Relaxed point defects in ScTi4N6 (Cmcm)

Each is one defect in a periodic cell, named by the atoms that it adds and removes. Nearby atoms may have rearranged, and its site needn't be the most stable one. Unless it was free, the lattice is the bulk crystal's, which may come from another functional.

One interstitial He atom (HeN36Sc6Ti24), relaxed in r2SCAN with the lattice free:
67
Lattice="0 0.0318 -15.3714 0 9.9264 -30.7633 4.4334 -14.8895 46.145" pbc="T T T"
Ti 0.028 8.87 -40.559
N 0.001 7.255 -37.199
Sc 0.001 8.474 -34.615
N 0.009 7.273 -32.099
Ti 0.021 6.245 -30.08
Ti 0.02 8.833 -28.685
N 0.048 5.288 -28.367
N 0.014 8.044 -26.917
N 0.023 5.299 -25.488
Ti 1.454 3.907 -25.177
Ti 0.042 6.232 -23.761
N 1.482 2.291 -21.817
N 0.005 4.61 -20.611
N 0.004 1.913 -19.248
Sc 1.482 3.511 -19.233
N 0 4.616 -17.879
N 1.473 2.31 -16.717
Ti 1.461 1.281 -14.699
N 0.001 2.669 -14.123
Ti 1.462 3.87 -13.304
N 1.434 0.325 -12.985
Sc 0.012 1.447 -11.587
N 1.468 3.081 -11.535
N 1.459 0.336 -10.107
Ti 2.958 -1.138 -9.781
N 0.001 2.643 -8.951
Ti 1.44 1.269 -8.38
N 2.958 -0.011 -7.662
Ti 1.495 -1.293 -6.908
N 2.958 -2.652 -6.394
N 1.477 -0.353 -5.229
N 1.478 -3.05 -3.866
Sc 2.958 -1.46 -3.873
N 1.482 -0.347 -2.497
Ti 1.496 -3.866 -2.142
N 2.958 -2.654 -1.31
Ti 1.487 -1.273 -0.812
N 0.008 0.015 -0.064
Ti 2.958 -3.662 0.746
N 1.482 -2.295 1.258
Ti 2.958 -1.062 2.124
N 2.958 -4.61 2.433
Sc 1.47 -3.516 3.794
N 2.958 -1.917 3.831
N 2.958 -4.612 5.218
N 1.481 -2.32 6.43
Ti 2.958 -3.695 6.905
N 1.49 -4.98 7.697
N 4.426 -4.98 7.697
Ti 2.958 -6.235 8.449
Ti 1.487 -3.894 9.799
N 2.958 -5.325 10.135
N 2.958 -8.015 11.513
N 2.958 -5.285 12.854
Ti 2.958 -8.814 13.23
Ti 2.958 -6.25 14.608
N 1.474 -4.949 15.317
N 2.958 -7.163 16.419
He 2.958 -8.142 18.055
Sc 2.958 -8.406 19.77
N 2.958 -7.32 21.743
Ti 4.421 -11.22 23.855
Ti 2.958 -8.868 25.168
Ti 4.42 -13.792 28.621
Ti 4.429 -11.199 29.951
N 2.958 -9.932 30.716
Ti 4.428 -13.82 40.562

Cu in place of one Sc atom (CuN60Sc9Ti40), relaxed in r2SCAN:
110
Lattice="-7.3757 -4.93 0 7.3757 -4.93 0 0 0 15.2417" pbc="T T T"
Ti -1.471 -8.581 0.747
Ti 1.471 -8.581 0.747
Ti -2.95 -3.664 0.76
Ti 0 -3.652 0.76
Ti 2.95 -3.664 0.76
N 0 -7.174 1.176
N -2.944 -7.212 1.262
N 2.944 -7.212 1.262
N -1.474 -2.28 1.265
N 1.474 -2.28 1.265
Ti -4.419 -5.999 2.1
Ti -1.46 -6.017 2.108
Ti 1.46 -6.017 2.108
Ti 4.419 -5.999 2.1
Ti 0 -1.036 2.128
N -5.884 -4.606 2.412
N -2.96 -4.589 2.44
N 0 -4.583 2.44
N 2.96 -4.589 2.44
N 5.884 -4.606 2.412
Cu 0 -8.803 3.81
N -4.408 -6.821 3.81
N -1.452 -6.777 3.81
N 1.452 -6.777 3.81
N 4.408 -6.821 3.81
Sc -1.498 -3.487 3.81
Sc 1.498 -3.487 3.81
Sc -4.528 -3.449 3.81
Sc 4.528 -3.449 3.81
N 0 -1.911 3.81
N -5.884 -4.606 5.209
N -2.96 -4.589 5.181
N 0 -4.583 5.181
N 2.96 -4.589 5.181
N 5.884 -4.606 5.209
Ti -4.419 -5.999 5.52
Ti -1.46 -6.017 5.512
Ti 1.46 -6.017 5.512
Ti 4.419 -5.999 5.52
Ti 0 -1.036 5.493
N -2.944 -7.212 6.359
N 0 -7.174 6.445
N 2.944 -7.212 6.359
N -1.474 -2.28 6.356
N 1.474 -2.28 6.356
Ti -1.471 -8.581 6.874
Ti 1.471 -8.581 6.874
Ti -2.95 -3.664 6.861
Ti 0 -3.652 6.86
Ti 2.95 -3.664 6.861
N 0 -9.854 7.637
N -4.422 -4.924 7.637
N -1.477 -4.912 7.635
N 1.477 -4.912 7.635
N 4.422 -4.924 7.637
Ti -2.951 -6.2 8.378
Ti 0 -6.208 8.364
Ti 2.951 -6.2 8.378
Ti -1.477 -1.272 8.376
Ti 1.477 -1.272 8.376
N -1.478 -7.571 8.908
N 1.478 -7.571 8.908
N -2.952 -2.639 8.896
N 0 -2.64 8.895
N 2.952 -2.639 8.896
Ti 0 -8.787 9.718
Ti -4.424 -3.854 9.715
Ti -1.47 -3.861 9.717
Ti 1.47 -3.861 9.717
Ti 4.424 -3.854 9.715
N -5.899 -5.268 10.07
N -2.946 -5.267 10.072
N 0 -5.255 10.079
N 2.946 -5.267 10.072
N 5.899 -5.268 10.07
N 0 -7.976 11.431
Sc -4.425 -6.382 11.431
Sc -1.474 -6.382 11.431
Sc 1.474 -6.382 11.431
Sc 4.425 -6.382 11.431
N -4.422 -3.047 11.431
N -1.476 -3.042 11.431
N 1.476 -3.042 11.431
N 4.422 -3.047 11.431
Sc 0 -1.455 11.431
N -5.899 -5.268 12.793
N -2.946 -5.267 12.791
N 0 -5.255 12.784
N 2.946 -5.267 12.791
N 5.899 -5.268 12.793
Ti 0 -8.787 13.145
Ti -4.424 -3.854 13.147
Ti -1.47 -3.861 13.145
Ti 1.47 -3.861 13.145
Ti 4.424 -3.854 13.147
N -1.478 -7.571 13.955
N 1.478 -7.571 13.955
N -2.952 -2.639 13.966
N 0 -2.64 13.968
N 2.952 -2.639 13.966
Ti -2.951 -6.2 14.485
Ti 0 -6.208 14.498
Ti 2.951 -6.2 14.485
Ti -1.477 -1.272 14.487
Ti 1.477 -1.272 14.487
N 0 -9.854 15.225
N -4.422 -4.924 15.226
N -1.477 -4.912 15.228
N 1.477 -4.912 15.228
N 4.422 -4.924 15.226

Cu in place of one Ti atom (CuN60Sc10Ti39), relaxed in r2SCAN:
110
Lattice="-7.3757 -4.93 0 7.3757 -4.93 0 0 0 15.2417" pbc="T T T"
N -4.426 -4.922 0.006
N -1.474 -4.92 0.009
N 1.479 -4.92 0.009
N 4.431 -4.922 0.006
N 0.002 -0.003 0.028
Ti -1.469 -8.581 0.751
Ti 1.473 -8.581 0.751
Ti -2.946 -3.648 0.763
Ti 0.002 -3.646 0.772
Ti 2.951 -3.648 0.764
N -2.95 -7.204 1.275
N 0.002 -7.204 1.273
N 2.955 -7.204 1.275
N -1.475 -2.279 1.27
N 1.48 -2.279 1.27
Ti -4.43 -5.993 2.101
Ti -1.477 -5.997 2.108
Ti 1.482 -5.997 2.108
Ti 4.434 -5.993 2.101
Ti 0.002 -1.063 2.105
N -5.895 -4.582 2.449
N -2.948 -4.584 2.448
N 2.953 -4.584 2.448
N 5.899 -4.582 2.45
N 0.002 -4.586 2.451
Sc 0.002 -8.405 3.822
N -4.427 -6.806 3.803
N -1.471 -6.804 3.811
N 1.475 -6.804 3.811
N 4.431 -6.806 3.803
Sc -4.425 -3.464 3.826
Sc -1.472 -3.461 3.833
Sc 1.477 -3.462 3.833
Sc 4.429 -3.464 3.827
N 0.002 -1.886 3.797
N -5.893 -4.586 5.154
N -2.951 -4.592 5.17
N 0.002 -4.593 5.179
N 2.955 -4.592 5.171
N 5.897 -4.586 5.154
Ti -4.435 -5.987 5.523
Ti -1.484 -6.002 5.541
Ti 1.488 -6.002 5.541
Ti 4.439 -5.986 5.523
Ti 0.002 -1.053 5.538
N -2.956 -7.213 6.314
N 0.002 -7.21 6.343
N 2.961 -7.213 6.314
N -1.476 -2.304 6.317
N 1.481 -2.304 6.318
Ti -1.457 -8.588 6.897
Ti 1.462 -8.588 6.896
Ti 0.002 -3.668 6.866
Ti -2.95 -3.632 6.862
Ti 2.954 -3.631 6.862
N 0.002 -0.062 7.492
N -4.437 -4.937 7.601
N -1.474 -4.94 7.62
N 1.478 -4.941 7.62
N 4.441 -4.938 7.601
Ti 0.003 -6.309 8.41
Ti -2.967 -6.196 8.364
Ti 2.972 -6.196 8.364
Ti -1.451 -1.247 8.383
Ti 1.455 -1.247 8.383
N -1.53 -7.556 8.788
N 1.534 -7.556 8.789
N -2.956 -2.666 8.86
N 0.002 -2.655 8.885
N 2.96 -2.666 8.86
Ti -4.508 -3.876 9.702
Ti -1.494 -3.88 9.689
Ti 1.499 -3.88 9.689
Ti 4.512 -3.876 9.702
N -2.947 -5.258 10.049
N 2.951 -5.257 10.05
Cu 0.001 -8.987 10.054
N -5.804 -5.347 10.069
N 0.002 -5.283 10.057
N 5.808 -5.348 10.069
Sc -4.413 -6.396 11.427
Sc 4.417 -6.396 11.426
N -1.479 -3.062 11.423
N 1.483 -3.062 11.423
N -4.448 -3.048 11.426
N 4.453 -3.048 11.426
Sc 0.002 -1.463 11.402
Sc -1.46 -6.37 11.454
Sc 1.465 -6.37 11.453
N 0.002 -7.84 11.569
N -5.889 -5.268 12.797
N -2.951 -5.254 12.804
N 2.956 -5.254 12.804
N 5.893 -5.268 12.797
N 0.002 -5.235 12.821
Ti 0.002 -8.751 13.118
Ti -4.425 -3.855 13.135
Ti 4.429 -3.855 13.135
Ti -1.471 -3.838 13.142
Ti 1.476 -3.838 13.142
N -1.486 -7.563 14.007
N 1.49 -7.562 14.007
N -2.953 -2.636 13.973
N 0.002 -2.631 13.97
N 2.957 -2.636 13.973
Ti -2.947 -6.198 14.489
Ti 0.002 -6.182 14.503
Ti 2.952 -6.198 14.489
Ti -1.468 -1.252 14.479
Ti 1.473 -1.252 14.479

Cu in place of one N atom (CuN59Sc10Ti40), relaxed in r2SCAN:
110
Lattice="-7.3757 -4.93 0 7.3757 -4.93 0 0 0 15.2417" pbc="T T T"
N 1.467 -4.939 -0.001
Ti 1.486 -8.554 0.727
Ti -1.519 -8.525 0.715
Ti 0.006 -3.661 0.748
Ti 2.932 -3.656 0.734
Ti -2.955 -3.649 0.736
N -0.009 -7.205 1.249
N 1.463 -2.274 1.178
N -2.964 -7.215 1.267
N 2.951 -7.219 1.273
N -1.474 -2.28 1.26
Ti -0.091 -0.952 1.75
Ti -4.389 -5.99 2.014
Ti -1.471 -6 2.09
Ti 1.468 -6.027 2.073
Ti 4.411 -5.994 2.094
N -5.909 -4.574 2.432
N 2.955 -4.595 2.445
N 5.885 -4.583 2.417
N -2.953 -4.584 2.453
N -0.005 -4.572 2.452
Sc -0.031 -8.414 3.811
N -4.485 -6.827 3.811
N -1.491 -6.815 3.811
N 1.468 -6.808 3.811
N 4.479 -6.826 3.811
Sc 1.513 -3.634 3.811
Sc -4.418 -3.456 3.811
Sc -1.49 -3.526 3.812
Sc 4.41 -3.47 3.811
Cu 1.097 -1.042 3.812
N -5.909 -4.574 5.191
N -2.953 -4.584 5.169
N -0.005 -4.572 5.17
N 2.955 -4.595 5.178
N 5.885 -4.583 5.205
Ti -1.472 -6 5.533
Ti 1.468 -6.026 5.55
Ti 4.411 -5.993 5.529
Ti -4.389 -5.988 5.61
Ti -0.091 -0.951 5.874
N 2.951 -7.219 6.35
N -2.964 -7.214 6.356
N -0.009 -7.205 6.373
N -1.474 -2.279 6.362
N 1.463 -2.274 6.444
Ti 1.485 -8.554 6.896
Ti -1.519 -8.524 6.908
Ti 0.006 -3.66 6.875
Ti 2.931 -3.656 6.889
Ti -2.955 -3.648 6.887
N -4.423 -4.94 7.629
N -1.48 -4.933 7.63
N 1.467 -4.938 7.623
N -0.011 -0.013 7.626
N 4.41 -4.929 7.656
Ti -2.953 -6.207 8.397
Ti -0.008 -6.222 8.377
Ti 2.944 -6.21 8.383
Ti -1.513 -1.311 8.432
Ti 1.489 -1.332 8.406
N -1.479 -7.594 8.886
N 1.467 -7.599 8.881
N -2.959 -2.661 8.891
N -0.013 -2.657 8.925
N 2.949 -2.659 8.912
Ti 0 -8.816 9.717
Ti -4.431 -3.88 9.715
Ti -1.47 -3.879 9.722
Ti 1.46 -3.88 9.727
Ti 4.405 -3.873 9.713
N -5.907 -5.278 10.084
N -2.958 -5.291 10.079
N -0.007 -5.297 10.075
N 2.939 -5.296 10.077
N 5.897 -5.282 10.086
N -0.006 -7.996 11.432
Sc -4.429 -6.398 11.432
Sc -1.48 -6.402 11.432
Sc 1.467 -6.4 11.432
Sc 4.413 -6.396 11.432
N -4.431 -3.062 11.432
N -1.49 -3.064 11.432
N 1.471 -3.063 11.432
N 4.422 -3.062 11.432
Sc -0.006 -1.478 11.432
N -5.907 -5.277 12.78
N -2.958 -5.292 12.785
N -0.007 -5.297 12.789
N 2.94 -5.296 12.787
N 5.898 -5.282 12.778
Ti 0.001 -8.815 13.146
Ti -4.431 -3.879 13.148
Ti -1.47 -3.879 13.142
Ti 1.46 -3.88 13.136
Ti 4.405 -3.873 13.15
N -0.013 -2.657 13.939
N -1.479 -7.594 13.978
N 1.467 -7.6 13.984
N -2.958 -2.661 13.973
N 2.949 -2.659 13.952
Ti -1.513 -1.311 14.431
Ti -2.953 -6.207 14.467
Ti -0.008 -6.222 14.487
Ti 2.944 -6.21 14.481
Ti 1.489 -1.332 14.458
N -4.423 -4.94 15.235
N -1.48 -4.933 15.234
N 4.41 -4.929 15.208
N -0.011 -0.014 15.239

Zr in place of one Sc atom (N60Sc9Ti40Zr), relaxed in r2SCAN:
110
Lattice="-7.3757 -4.93 0 7.3757 -4.93 0 0 0 15.2417" pbc="T T T"
N -7.373 -4.929 0.003
N -4.425 -4.929 0.006
N -1.472 -4.935 0.007
N 1.476 -4.935 0.007
N 4.429 -4.929 0.006
Ti -1.477 -8.575 0.744
Ti 1.481 -8.575 0.744
Ti -2.947 -3.642 0.76
Ti 0.002 -3.648 0.759
Ti 2.951 -3.642 0.76
N -2.95 -7.209 1.27
N 0.002 -7.222 1.298
N 2.954 -7.209 1.27
N -1.474 -2.281 1.267
N 1.479 -2.281 1.267
Ti -4.425 -5.998 2.09
Ti -1.478 -5.99 2.08
Ti 1.482 -5.99 2.08
Ti 4.429 -5.998 2.09
Ti 0.002 -1.085 2.081
N -2.945 -4.58 2.45
N 0.002 -4.582 2.449
N 2.949 -4.58 2.449
N -5.907 -4.569 2.46
N 5.912 -4.569 2.46
Zr 0.002 -8.423 3.811
N -4.429 -6.801 3.811
N -1.473 -6.816 3.811
N 1.478 -6.817 3.811
N 4.434 -6.801 3.811
Sc -4.395 -3.477 3.811
Sc -1.467 -3.474 3.811
Sc 1.471 -3.474 3.811
Sc 4.399 -3.477 3.811
N 0.002 -1.876 3.811
N -5.907 -4.569 5.163
N -2.945 -4.58 5.173
N 0.002 -4.582 5.173
N 2.949 -4.581 5.173
N 5.911 -4.57 5.163
Ti -4.425 -5.998 5.533
Ti -1.478 -5.99 5.542
Ti 1.482 -5.99 5.543
Ti 4.429 -5.998 5.533
Ti 0.002 -1.086 5.541
N 0.002 -7.222 6.324
N -2.95 -7.209 6.353
N 2.954 -7.209 6.353
N -1.474 -2.281 6.355
N 1.479 -2.281 6.355
Ti -1.476 -8.575 6.878
Ti 1.481 -8.575 6.878
Ti -2.947 -3.642 6.863
Ti 0.002 -3.649 6.863
Ti 2.951 -3.642 6.863
N -7.373 -4.929 7.62
N -4.425 -4.929 7.617
N -1.472 -4.935 7.616
N 1.476 -4.935 7.616
N 4.429 -4.93 7.617
Ti -2.951 -6.209 8.381
Ti 0.002 -6.206 8.387
Ti 2.956 -6.209 8.381
Ti -1.471 -1.28 8.384
Ti 1.475 -1.28 8.384
N -1.472 -7.581 8.879
N 1.477 -7.581 8.879
N -2.947 -2.65 8.887
N 0.002 -2.649 8.888
N 2.951 -2.65 8.887
Ti 0.002 -8.789 9.715
Ti -4.423 -3.858 9.714
Ti -1.475 -3.856 9.713
Ti 1.48 -3.856 9.713
Ti 4.428 -3.858 9.714
N -5.898 -5.277 10.07
N -2.949 -5.277 10.068
N 0.002 -5.281 10.067
N 2.953 -5.277 10.068
N 5.903 -5.277 10.07
N 0.002 -7.978 11.432
Sc -4.423 -6.381 11.432
Sc -1.473 -6.379 11.432
Sc 1.478 -6.379 11.432
Sc 4.428 -6.381 11.432
N -1.473 -3.052 11.432
N 1.477 -3.052 11.432
N -4.425 -3.048 11.432
N 4.43 -3.048 11.432
Sc 0.002 -1.452 11.432
N -5.898 -5.277 12.795
N -2.949 -5.277 12.797
N 0.002 -5.281 12.798
N 2.953 -5.277 12.797
N 5.903 -5.277 12.795
Ti 0.002 -8.789 13.149
Ti -4.423 -3.858 13.15
Ti -1.475 -3.856 13.151
Ti 1.48 -3.856 13.151
Ti 4.427 -3.858 13.15
N -1.472 -7.581 13.985
N 1.477 -7.581 13.985
N -2.947 -2.65 13.977
N 0.002 -2.649 13.976
N 2.951 -2.65 13.977
Ti -2.951 -6.209 14.483
Ti 0.002 -6.206 14.477
Ti 2.956 -6.209 14.483
Ti -1.471 -1.28 14.48
Ti 1.475 -1.28 14.48

Zr in place of one Ti atom (N60Sc10Ti39Zr), relaxed in r2SCAN:
110
Lattice="-7.3757 -4.93 0 7.3757 -4.93 0 0 0 15.2417" pbc="T T T"
N 0 -9.857 0.012
N -4.426 -4.927 0.008
N -1.476 -4.922 0.005
N 1.476 -4.922 0.005
N 4.426 -4.927 0.008
Ti -1.475 -8.575 0.762
Ti 1.475 -8.575 0.762
Ti -2.953 -3.648 0.764
Ti 0 -3.643 0.77
Ti 2.953 -3.648 0.764
N -2.952 -7.206 1.272
N 0 -7.204 1.27
N 2.952 -7.206 1.272
N -1.474 -2.277 1.268
N 1.474 -2.277 1.268
Ti -4.428 -5.996 2.091
Ti -1.478 -5.996 2.091
Ti 1.478 -5.996 2.091
Ti 4.428 -5.996 2.091
Ti 0 -1.063 2.094
N -2.95 -4.58 2.447
N 0 -4.578 2.446
N 2.95 -4.58 2.447
N -5.9 -4.58 2.451
N 5.9 -4.58 2.451
Sc 0 -8.406 3.808
N -4.426 -6.808 3.805
N -1.475 -6.81 3.803
N 1.475 -6.81 3.803
N 4.426 -6.808 3.805
Sc -4.425 -3.473 3.808
Sc -1.474 -3.468 3.808
Sc 1.474 -3.468 3.808
Sc 4.425 -3.473 3.808
N 0 -1.875 3.808
N -5.902 -4.586 5.165
N -2.95 -4.587 5.164
N 0 -4.584 5.163
N 2.95 -4.587 5.164
N 5.902 -4.586 5.165
Ti -4.425 -6.002 5.522
Ti -1.474 -6.001 5.514
Ti 1.474 -6.001 5.514
Ti 4.425 -6.002 5.522
Ti 0 -1.062 5.528
N -2.954 -7.215 6.334
N 0 -7.21 6.342
N 2.954 -7.215 6.334
N -1.476 -2.285 6.342
N 1.476 -2.285 6.342
Ti -2.948 -3.658 6.847
Ti 2.948 -3.658 6.847
Ti 0 -3.647 6.845
Ti -1.486 -8.576 6.851
Ti 1.486 -8.576 6.851
N -4.425 -4.938 7.603
N -1.475 -4.932 7.608
N 1.475 -4.932 7.608
N 4.425 -4.938 7.603
N 0 -0.016 7.609
Ti 0 -6.175 8.334
Ti -2.951 -6.213 8.363
Ti 2.951 -6.213 8.363
Ti -1.49 -1.306 8.37
Ti 1.49 -1.306 8.37
N -1.518 -7.565 8.834
N 1.518 -7.565 8.834
N -2.951 -2.667 8.872
N 0 -2.666 8.872
N 2.951 -2.667 8.872
Zr 0 -8.808 9.734
Ti -4.367 -3.866 9.706
Ti -1.461 -3.867 9.709
Ti 1.461 -3.867 9.709
Ti 4.367 -3.866 9.706
N -5.844 -5.35 10.076
N 5.844 -5.35 10.076
N -2.943 -5.282 10.063
N 0 -5.287 10.061
N 2.943 -5.282 10.063
Sc -4.421 -6.393 11.439
Sc 4.421 -6.393 11.439
N -4.437 -3.055 11.426
N -1.48 -3.074 11.438
N 1.48 -3.074 11.438
N 4.437 -3.055 11.426
N 0 -7.881 11.547
Sc -1.479 -6.344 11.468
Sc 1.479 -6.344 11.468
Sc 0 -1.515 11.499
N -5.9 -5.274 12.805
N -2.955 -5.271 12.804
N 0 -5.257 12.817
N 2.955 -5.271 12.804
N 5.9 -5.274 12.805
Ti 0 -8.775 13.178
Ti -4.429 -3.858 13.151
Ti -1.479 -3.855 13.171
Ti 1.479 -3.855 13.171
Ti 4.429 -3.858 13.151
N -1.484 -7.574 14.002
N 1.484 -7.574 14.002
N -2.954 -2.643 13.978
N 0 -2.633 13.962
N 2.954 -2.643 13.978
Ti -2.951 -6.21 14.491
Ti 0 -6.198 14.502
Ti 2.951 -6.21 14.491
Ti -1.478 -1.27 14.491
Ti 1.478 -1.27 14.491

Zr in place of one N atom (N59Sc10Ti40Zr), relaxed in r2SCAN:
110
Lattice="-7.3757 -4.93 0 7.3757 -4.93 0 0 0 15.2417" pbc="T T T"
N -1.478 -4.954 -0.001
Ti -1.498 -8.544 0.701
Ti 1.503 -8.543 0.701
Ti 0.002 -3.692 0.718
Ti -2.952 -3.648 0.727
Ti 2.957 -3.647 0.727
N -1.466 -2.282 1.145
N 1.47 -2.282 1.145
N -2.975 -7.224 1.282
N 0.002 -7.219 1.299
N 2.98 -7.224 1.282
Ti 0.003 -0.971 1.433
Ti -1.502 -5.999 2.019
Ti 1.506 -5.999 2.02
Ti -4.461 -5.993 2.064
Ti 4.465 -5.993 2.063
N -5.972 -4.611 2.434
N -2.996 -4.596 2.441
N 0.002 -4.595 2.423
N 3 -4.596 2.441
N 5.976 -4.611 2.434
Sc 0.002 -8.055 3.812
N -1.561 -6.709 3.811
N 1.566 -6.709 3.811
Sc -1.484 -3.687 3.812
Sc 1.489 -3.687 3.811
Sc -4.401 -3.459 3.811
Sc 4.405 -3.458 3.812
N -2.692 -1.889 3.811
N 2.696 -1.889 3.811
Zr 0.002 -0.835 3.811
N -5.972 -4.611 5.188
N -2.996 -4.596 5.182
N 0.002 -4.595 5.199
N 3 -4.596 5.181
N 5.976 -4.611 5.187
Ti -4.461 -5.993 5.559
Ti -1.501 -5.998 5.604
Ti 1.506 -5.998 5.603
Ti 4.466 -5.993 5.558
Ti 0.003 -0.972 6.189
N -2.975 -7.223 6.34
N 0.003 -7.219 6.323
N 2.98 -7.224 6.341
N -1.466 -2.282 6.478
N 1.471 -2.282 6.478
Ti -1.498 -8.545 6.922
Ti 1.503 -8.544 6.922
Ti 0.002 -3.692 6.905
Ti -2.952 -3.647 6.895
Ti 2.957 -3.647 6.895
N -1.478 -4.954 7.624
N 1.482 -4.953 7.624
N -4.425 -4.935 7.658
N 4.43 -4.934 7.658
N 0.002 -9.804 7.79
Ti -2.945 -6.215 8.389
Ti 0.002 -6.242 8.386
Ti 2.95 -6.214 8.389
Ti -1.524 -1.328 8.483
Ti 1.529 -1.328 8.483
N -1.474 -7.587 8.899
N 1.478 -7.587 8.899
N -2.959 -2.664 8.928
N 2.964 -2.664 8.929
N 0.002 -2.664 8.969
Ti 0.002 -8.826 9.713
Ti -4.416 -3.881 9.72
Ti -1.466 -3.899 9.737
Ti 1.471 -3.899 9.737
Ti 4.421 -3.881 9.72
N -5.887 -5.28 10.123
N -2.944 -5.297 10.081
N 0.002 -5.302 10.074
N 2.949 -5.297 10.081
N 5.891 -5.28 10.123
N 0.002 -7.985 11.432
Sc -4.411 -6.405 11.432
Sc -1.468 -6.422 11.432
Sc 1.472 -6.422 11.432
Sc 4.415 -6.405 11.432
N -4.428 -3.064 11.432
N -1.485 -3.079 11.432
N 1.49 -3.079 11.432
N 4.432 -3.064 11.432
Sc 0.002 -1.499 11.432
N -5.887 -5.279 12.742
N 5.891 -5.279 12.742
N -2.945 -5.297 12.784
N 0.002 -5.302 12.79
N 2.949 -5.297 12.784
Ti 0.002 -8.825 13.15
Ti -4.416 -3.881 13.144
Ti -1.466 -3.899 13.127
Ti 1.47 -3.899 13.127
Ti 4.421 -3.881 13.144
N -2.959 -2.664 13.936
N 0.002 -2.664 13.895
N 2.964 -2.664 13.936
N -1.474 -7.587 13.966
N 1.478 -7.587 13.966
Ti -1.524 -1.329 14.38
Ti 1.529 -1.328 14.38
Ti -2.946 -6.214 14.475
Ti 0.002 -6.242 14.479
Ti 2.95 -6.214 14.476
N 0.002 -9.804 15.075
N 1.482 -4.953 15.24
N -4.425 -4.935 15.206
N 4.43 -4.935 15.206

Ag in place of one Sc atom (AgN60Sc9Ti40), relaxed in r2SCAN:
110
Lattice="-7.3757 -4.93 0 7.3757 -4.93 0 0 0 15.2417" pbc="T T T"
Ti -1.476 -8.586 0.73
Ti 1.48 -8.586 0.73
Ti -2.946 -3.667 0.744
Ti 2.95 -3.667 0.745
Ti 0.002 -3.644 0.755
N -2.94 -7.211 1.243
N 0.002 -7.169 1.158
N 2.945 -7.211 1.243
N -1.469 -2.281 1.259
N 1.474 -2.281 1.259
Ti -4.415 -6.013 2.097
Ti -1.469 -5.999 2.084
Ti 1.474 -5.999 2.084
Ti 4.419 -6.013 2.097
Ti 0.002 -1.025 2.126
N -5.831 -4.636 2.364
N -2.959 -4.583 2.432
N 0.002 -4.577 2.434
N 2.963 -4.583 2.432
N 5.835 -4.636 2.364
Ag 0.002 -8.483 3.812
N -4.411 -6.839 3.811
N 4.416 -6.839 3.811
N -1.53 -6.704 3.811
N 1.534 -6.703 3.811
Sc -4.496 -3.46 3.811
Sc -1.489 -3.494 3.811
Sc 1.493 -3.494 3.811
Sc 4.5 -3.46 3.811
N 0.002 -1.891 3.811
N -2.959 -4.583 5.191
N 0.002 -4.577 5.188
N 2.963 -4.583 5.191
N -5.83 -4.636 5.259
N 5.835 -4.636 5.258
Ti -4.415 -6.013 5.525
Ti -1.469 -5.999 5.538
Ti 1.474 -5.999 5.538
Ti 4.419 -6.013 5.525
Ti 0.002 -1.026 5.496
N -2.94 -7.211 6.379
N 2.945 -7.211 6.379
N -1.469 -2.281 6.364
N 1.474 -2.281 6.364
N 0.002 -7.168 6.465
Ti -1.476 -8.586 6.893
Ti 1.48 -8.586 6.893
Ti -2.946 -3.667 6.878
Ti 2.95 -3.667 6.878
Ti 0.002 -3.644 6.867
N 0.002 -9.857 7.646
N -1.475 -4.914 7.64
N 1.48 -4.914 7.64
N -4.414 -4.923 7.661
N 4.419 -4.923 7.661
Ti -2.953 -6.204 8.387
Ti 0.002 -6.213 8.371
Ti 2.958 -6.204 8.387
Ti -1.474 -1.275 8.385
Ti 1.479 -1.275 8.385
N -1.476 -7.575 8.918
N 1.48 -7.575 8.918
N -2.949 -2.641 8.904
N 0.002 -2.643 8.9
N 2.953 -2.641 8.904
Ti 0.002 -8.792 9.723
Ti -4.421 -3.861 9.719
Ti -1.466 -3.867 9.722
Ti 1.471 -3.867 9.722
Ti 4.425 -3.861 9.719
N -5.898 -5.272 10.076
N -2.941 -5.27 10.079
N 0.002 -5.256 10.084
N 2.945 -5.27 10.079
N 5.902 -5.272 10.076
N 0.002 -7.979 11.432
Sc -4.422 -6.389 11.432
Sc -1.472 -6.39 11.432
Sc 1.477 -6.39 11.432
Sc 4.427 -6.389 11.432
N -4.418 -3.051 11.432
N 4.423 -3.051 11.432
N -1.474 -3.045 11.432
N 1.478 -3.045 11.432
Sc 0.002 -1.46 11.432
N -5.898 -5.272 12.788
N -2.941 -5.27 12.785
N 0.002 -5.256 12.78
N 2.945 -5.27 12.785
N 5.902 -5.272 12.788
Ti 0.002 -8.792 13.142
Ti -4.421 -3.861 13.145
Ti -1.466 -3.867 13.142
Ti 1.47 -3.867 13.142
Ti 4.425 -3.861 13.145
N -1.476 -7.575 13.947
N 1.48 -7.575 13.947
N -2.949 -2.642 13.96
N 0.002 -2.643 13.964
N 2.953 -2.641 13.96
Ti -2.953 -6.204 14.477
Ti 0.002 -6.213 14.494
Ti 2.958 -6.204 14.477
Ti -1.474 -1.275 14.479
Ti 1.479 -1.275 14.479
N 0.002 -9.857 15.218
N -4.414 -4.923 15.203
N -1.475 -4.914 15.224
N 1.48 -4.914 15.224
N 4.419 -4.923 15.203
